Relaxed structures: In0.375Ga0.625As/GaAs on GaAs(110)

Each layer is strained to the substrate's lattice, and an alloy is one quasirandom cell.

A superlattice of the two layers (As64Ga52In12), relaxed in r2SCAN:
128
Lattice="7.9917 0 0 0 11.302 0 0 0 32.7416" pbc="T T T"
As 1.995 4.127 0.953
In 7.959 5.684 1.045
As 5.991 4.026 1.148
In 4.022 5.686 1.078
As 2.091 9.792 1.104
As 5.905 9.773 1.056
Ga 4.011 11.264 1.065
In 7.981 11.298 1.086
As 7.99 7.212 3.138
As 4.076 1.218 3.181
Ga 5.946 2.745 3.242
In 2.036 2.782 3.153
Ga 2.038 8.528 3.22
Ga 5.965 8.532 3.176
As 7.904 1.346 3.307
As 4.011 7.101 3.271
As 2.097 4.318 5.219
In 7.935 5.706 5.244
As 5.881 4.129 5.282
Ga 4.041 5.703 5.266
As 5.995 9.832 5.257
As 1.997 9.884 5.28
Ga 4.024 11.232 5.269
Ga 7.961 11.242 5.279
As 7.903 1.34 7.256
Ga 5.949 2.747 7.328
In 2.033 2.787 7.29
As 4.016 7.094 7.264
Ga 2.037 8.512 7.332
Ga 5.97 8.515 7.324
As 4.076 1.225 7.352
As 7.986 7.198 7.355
As 5.986 3.998 9.449
As 1.992 4.183 9.444
As 5.905 9.739 9.446
As 2.1 9.782 9.447
Ga 4.03 11.226 9.44
In 4.043 5.698 9.47
In 7.932 5.693 9.46
In 7.974 11.268 9.468
As 4.08 1.212 11.532
Ga 5.949 2.742 11.563
In 2.037 2.775 11.588
As 7.987 7.215 11.552
Ga 2.039 8.524 11.57
Ga 5.968 8.528 11.575
As 7.903 1.335 11.686
As 4.017 7.103 11.672
As 5.891 4.136 13.595
As 2.094 4.325 13.639
As 1.996 9.881 13.629
Ga 4.029 11.236 13.628
Ga 4.043 5.71 13.675
In 7.937 5.715 13.655
As 5.997 9.822 13.654
Ga 7.959 11.247 13.677
As 4.08 1.296 15.668
As 7.904 1.332 15.684
In 2.012 2.825 15.726
Ga 5.973 2.801 15.659
As 4.007 7.077 15.708
Ga 2.016 8.508 15.68
Ga 5.982 8.506 15.729
As 7.989 7.146 15.815
As 5.992 4.244 17.668
Ga 4.012 5.69 17.728
As 2.004 9.908 17.699
As 5.988 9.892 17.747
Ga 4.007 11.3 17.733
Ga 7.979 11.299 17.722
As 1.996 4.331 17.832
Ga 7.972 5.692 17.768
As 0.002 1.438 19.706
As 3.994 1.445 19.711
Ga 5.995 2.853 19.696
As 4.004 7.094 19.728
Ga 1.997 8.499 19.71
Ga 5.994 8.502 19.75
Ga 1.996 2.856 19.765
As 7.982 7.093 19.761
Ga 0.001 0.033 21.713
Ga 3.994 0.034 21.718
As 5.994 4.258 21.711
Ga 3.996 5.674 21.719
Ga 7.991 5.674 21.745
As 1.998 9.918 21.711
As 5.993 9.93 21.732
As 1.998 4.263 21.758
As 0.001 1.44 23.715
As 3.995 1.436 23.73
Ga 1.999 2.85 23.745
Ga 5.992 2.85 23.721
As 3.998 7.095 23.711
As 7.99 7.098 23.729
Ga 1.999 8.509 23.718
Ga 5.992 8.511 23.726
Ga 3.997 0.028 25.736
Ga 7.991 0.027 25.711
As 1.999 4.273 25.728
As 5.993 4.265 25.727
Ga 3.998 5.683 25.707
Ga 7.99 5.68 25.718
As 1.998 9.915 25.729
As 5.994 9.916 25.73
As 0.001 1.447 27.701
As 3.995 1.448 27.735
Ga 1.998 2.858 27.718
Ga 5.994 2.858 27.741
As 3.998 7.091 27.704
As 7.99 7.083 27.716
Ga 1.997 8.5 27.735
Ga 5.995 8.501 27.729
Ga 0.001 0.027 29.688
Ga 3.995 0.027 29.731
As 2.005 4.26 29.716
Ga -0.001 5.668 29.71
Ga 3.997 5.669 29.689
As 1.999 9.925 29.735
As 5.993 9.936 29.714
As 5.988 4.254 29.767
As 4.003 7.116 31.644
As 7.986 7.147 31.646
As 0.002 1.448 31.66
Ga 2.016 2.806 31.68
Ga 2.013 8.512 31.742
Ga 5.981 8.516 31.699
As 3.996 1.374 31.776
Ga 5.978 2.805 31.764
